Relaxed structures: Fm-3m Ir(100) on Cmcm YGe3(010)

2 cells of Ir(100) on 1 of YGe3(010), with [010] along [001]; the film is strained by +4.3% and +1.4% in the plane and −1.9% along its normal. The learned potential PET-MAD placed the film on the substrate, for up to three pairs of terminations. DFT then relaxed up to 6 Å on each side of the interface, with the rest of the substrate held and the rest of the film rigid, and the same atoms of each slab alone.

The interface (12 Ge, 14 Ir and 4 Y atoms), relaxed in r2SCAN+rVV10:
30
Lattice="3.8862 0 0 0 3.9983 0 0 0 44.8" pbc="T T F"
Ge 2.942 0.005 6.639
Ge 0.972 1.987 6.619
Y 2.914 1.996 9.086
Ge 0.971 3.995 9.96
Ge 2.915 0 11.57
Y 0.972 1.999 12.534
Ge 0.972 0 14.776
Ge 2.915 1.999 14.822
Ge 0.972 0 17.245
Ge 2.915 1.999 17.29
Y 2.915 0 19.533
Ge 0.972 1.999 20.496
Ge 2.914 1.999 22.078
Y 0.971 0 23.048
Ge 2.914 0 25.388
Ge 0.971 1.999 25.387
Ir 0.97 0 27.016
Ir 2.913 1.999 27.012
Ir 2.913 0 28.98
Ir 0.97 1.999 28.984
Ir 0.97 0 30.797
Ir 2.913 2 30.799
Ir 2.913 0 32.684
Ir 0.97 1.999 32.684
Ir 0.97 0.001 34.577
Ir 2.913 2 34.577
Ir 0.971 1.998 36.472
Ir 2.915 3.997 36.472
Ir 2.917 1.997 38.237
Ir 0.974 3.996 38.237

The strained slab of Fm-3m Ir(100) alone (14 Ir atoms), relaxed in r2SCAN+rVV10:
14
Lattice="3.8862 0 0 0 3.9983 0 0 0 25.6" pbc="T T F"
Ir 0.968 0.002 7.273
Ir 2.911 2.001 7.273
Ir 2.912 0.002 9.025
Ir 0.968 2.001 9.025
Ir 0.969 0.002 10.947
Ir 2.912 2.001 10.947
Ir 2.912 0.002 12.798
Ir 0.968 2.001 12.798
Ir 0.968 0.002 14.691
Ir 2.911 2.001 14.691
Ir 2.913 0 16.586
Ir 0.97 1.999 16.586
Ir 2.915 1.999 18.351
Ir 0.972 3.998 18.351

The interface (12 Ge, 14 Ir and 4 Y atoms), relaxed in r2SCAN+rVV10:
30
Lattice="3.8862 0 0 0 3.9983 0 0 0 44.8" pbc="T T F"
Y 2.913 0.003 6.799
Ge 0.97 2 7.316
Ge 2.916 1.999 9.032
Y 0.972 3.997 10.017
Ge 0.972 1.999 12.234
Ge 2.915 0 12.279
Ge 2.915 0 14.748
Ge 0.972 1.999 14.703
Y 2.915 1.999 16.99
Ge 0.972 0 17.954
Ge 2.915 0 19.551
Y 0.972 1.999 20.514
Ge 2.907 1.776 22.746
Ge 0.953 3.973 22.74
Ge 2.904 1.957 25.162
Ge 0.963 3.938 25.166
Ir 0.961 1.942 26.691
Ir 2.905 3.948 26.711
Ir 2.903 1.942 28.71
Ir 0.96 3.939 28.711
Ir 0.96 1.937 30.521
Ir 2.904 3.944 30.52
Ir 2.903 1.941 32.405
Ir 0.96 3.94 32.405
Ir 0.96 1.942 34.298
Ir 2.903 3.941 34.298
Ir 2.904 1.939 36.193
Ir 0.961 3.939 36.193
Ir 0.964 1.939 37.958
Ir 2.907 3.938 37.958

The interface (12 Ge, 14 Ir and 4 Y atoms), relaxed in r2SCAN+rVV10:
30
Lattice="3.8862 0 0 0 3.9983 0 0 0 46.08" pbc="T T F"
Ge 0.968 1.999 6.938
Ge 2.916 0 6.968
Ge 0.975 2.006 9.425
Ge 2.905 3.996 9.471
Y 2.915 1.999 11.734
Ge 0.972 0 12.697
Ge 2.915 0 14.294
Y 0.972 1.999 15.257
Ge 0.972 0 17.5
Ge 2.915 1.999 17.545
Ge 0.972 0 19.968
Ge 2.915 1.999 20.014
Y 2.921 3.997 22.253
Ge 0.98 1.998 23.212
Ge 2.925 1.996 24.814
Y 0.985 3.994 25.804
Ir 0.996 1.992 28.032
Ir 2.936 3.991 28.048
Ir 2.94 1.992 29.798
Ir 0.993 3.991 29.845
Ir 0.997 1.991 31.715
Ir 2.937 3.991 31.72
Ir 2.939 1.991 33.589
Ir 0.996 3.99 33.589
Ir 0.995 1.992 35.483
Ir 2.938 3.991 35.483
Ir 2.94 1.99 37.377
Ir 0.997 3.989 37.377
Ir 0.999 1.989 39.142
Ir 2.942 3.988 39.142

The slab of Cmcm YGe3(010) alone (12 Ge and 4 Y atoms), relaxed in r2SCAN+rVV10:
16
Lattice="3.8862 0 0 0 3.9983 0 0 0 32" pbc="T T F"
Ge 0.968 1.999 6.745
Ge 2.916 0 6.775
Ge 0.975 2.006 9.231
Ge 2.905 3.996 9.277
Y 2.915 1.999 11.54
Ge 0.972 0 12.503
Ge 2.915 0 14.1
Y 0.972 1.999 15.064
Ge 0.972 0 17.306
Ge 2.915 1.999 17.352
Ge 0.972 0 19.775
Ge 2.915 1.999 19.82
Y 2.915 0 22.039
Ge 0.972 2 22.988
Ge 2.915 1.999 24.698
Y 0.972 0 25.254
